Relaxed structures: Fm-3m Pb(100) on I41/a ZrGeO4(001)

2 cells of Pb(100) on 1 of ZrGeO4(001), with [010] along [100]; the film is strained by −1.9% and −1.9% in the plane and +3.5% along its normal. The learned potential PET-MAD placed the film on the substrate, for up to three pairs of terminations. DFT then relaxed up to 6 Å on each side of the interface, with the rest of the substrate held and the rest of the film rigid, and the same atoms of each slab alone.

The interface (Ge7O28Pb10Zr7), relaxed in r2SCAN+rVV10:
52
Lattice="4.8685 0 0 0 4.8685 0 0 0 44.8" pbc="T T F"
O 1.043 1.234 7.107
O 3.822 3.633 7.107
Ge 0 4.867 7.841
Zr 2.433 2.433 8.069
O 3.622 0.885 8.779
O 1.246 3.982 8.778
O 1.318 1.591 9.809
O 3.55 3.276 9.809
Ge 0 2.434 10.633
Zr 2.434 4.867 10.624
O 4.026 1.128 11.484
O 0.843 3.741 11.484
O 1.594 1.137 12.406
O 3.275 3.732 12.406
Zr 0 0 13.274
Ge 2.434 2.434 13.274
O 3.732 1.594 14.142
O 1.137 3.275 14.142
O 1.137 0.84 15.044
O 3.732 4.028 15.044
Ge 2.434 0 15.912
Zr 0 2.434 15.912
O 3.275 1.297 16.78
O 1.594 3.571 16.78
O 0.84 1.297 17.683
O 4.028 3.571 17.683
Ge 0 0 18.551
Zr 2.434 2.434 18.551
O 3.571 0.84 19.419
O 1.297 4.028 19.419
O 1.304 1.592 20.337
O 3.566 3.278 20.336
Zr 2.435 0.001 21.199
Ge 0.001 2.435 21.19
O 4.024 1.124 22.023
O 0.848 3.745 22.023
O 1.553 1.174 23.033
O 3.32 3.695 23.032
Zr 0.002 0 23.769
Ge 2.437 2.435 23.952
O 3.674 1.418 24.708
O 1.2 3.452 24.708
Pb 3.629 1.191 27.637
Pb 1.155 3.667 27.637
Pb 1.155 1.205 30.095
Pb 3.601 3.666 30.094
Pb 3.61 1.213 32.778
Pb 1.176 3.647 32.778
Pb 1.176 1.212 35.432
Pb 3.611 3.646 35.432
Pb 3.613 1.209 37.888
Pb 1.178 3.644 37.888

The strained slab of Fm-3m Pb(100) alone (Pb10), relaxed in r2SCAN+rVV10:
10
Lattice="4.8685 0 0 0 4.8685 0 0 0 24" pbc="T T F"
Pb 3.618 1.214 6.918
Pb 1.183 3.649 6.918
Pb 1.176 1.23 9.293
Pb 3.611 3.664 9.293
Pb 3.616 1.216 11.993
Pb 1.182 3.651 11.993
Pb 1.182 1.216 14.648
Pb 3.617 3.65 14.648
Pb 3.619 1.213 17.103
Pb 1.184 3.647 17.103
